Relaxed structures: InAs/In0.75Ga0.25As on In0.6875Ga0.3125As(001)

Each layer is strained to the substrate's lattice, and an alloy is one quasirandom cell.

A superlattice of the two layers (As48Ga5In43), relaxed in r2SCAN:
96
Lattice="8.4146 0 0 0 8.4146 0 0 0 36.7466" pbc="T T T"
In 0.004 4.21 0.843
In 0.004 8.409 0.801
In 4.202 8.41 0.847
In 4.202 4.209 0.858
As 2.098 4.208 2.406
As 6.315 4.21 2.396
As 2.09 8.412 2.386
As 6.323 8.411 2.377
In 2.099 2.099 3.948
In 6.316 2.099 3.94
In 6.315 6.314 3.945
In 2.099 6.315 3.95
As 4.209 2.101 5.494
As 8.413 2.102 5.504
As 4.209 6.313 5.496
As 8.413 6.312 5.506
In 4.208 0 7.052
In 8.414 0 7.058
In -0.001 4.207 7.058
In 4.208 4.207 7.051
As 2.105 0 8.607
As 6.309 0 8.608
As 2.105 4.207 8.61
As 6.31 4.207 8.612
In 2.103 2.101 10.164
In 6.312 2.101 10.164
In 2.103 6.314 10.164
In 6.312 6.314 10.165
As 0 2.093 11.723
As 4.207 2.099 11.715
As 0 6.322 11.724
As 4.207 6.316 11.716
In 0 0.001 13.303
In 4.208 0.001 13.277
In 0 4.207 13.26
In 4.208 4.207 13.26
As 2.103 4.208 14.808
As 6.312 4.207 14.81
As 2.12 0 14.852
As 6.296 0 14.854
In 2.124 2.125 16.384
In 6.293 2.125 16.389
In 2.124 6.29 16.386
In 6.292 6.29 16.388
As 0.004 2.105 17.914
As 0.003 6.311 17.909
As 4.205 2.208 17.98
As 4.207 6.207 17.976
Ga 4.208 4.209 19.429
In 4.205 8.411 19.414
In 0.005 4.211 19.462
In 0.004 8.413 19.46
As 2.226 4.22 20.899
As 6.194 4.212 20.884
As 2.129 8.401 20.987
As 6.288 8.41 20.972
In 2.174 2.123 22.479
In 6.244 2.124 22.474
In 2.178 6.29 22.528
In 6.247 6.291 22.491
As 8.413 2.115 23.918
As 8.4 6.302 23.965
As 4.212 2.105 24.134
As 4.237 6.311 24.181
Ga 4.227 0.024 25.51
In 8.39 0.023 25.485
Ga 4.228 4.186 25.501
In 8.39 4.188 25.482
As 2.207 0.002 26.9
As 2.199 4.205 26.871
As 6.202 0.099 26.991
As 6.213 4.114 26.963
In 2.154 2.12 28.434
Ga 6.245 2.126 28.427
In 2.168 6.294 28.432
In 6.252 6.298 28.432
As 8.309 2.105 29.792
As 0.002 6.314 29.886
As 4.302 2.196 29.963
As 4.212 6.214 30.06
In 8.39 0.028 31.397
Ga 4.233 4.182 31.444
In 8.397 4.184 31.395
In 4.227 0.022 31.451
As 2.194 4.179 32.844
As 2.087 0.018 32.943
As 6.227 4.201 32.891
As 6.324 0.003 32.991
In 2.121 6.281 34.436
In 2.119 2.126 34.477
In 6.297 2.129 34.495
In 6.298 6.282 34.484
As 0.005 2.125 36.02
As 0.015 6.286 36
As 4.195 6.305 36.034
As 4.202 2.107 36.052
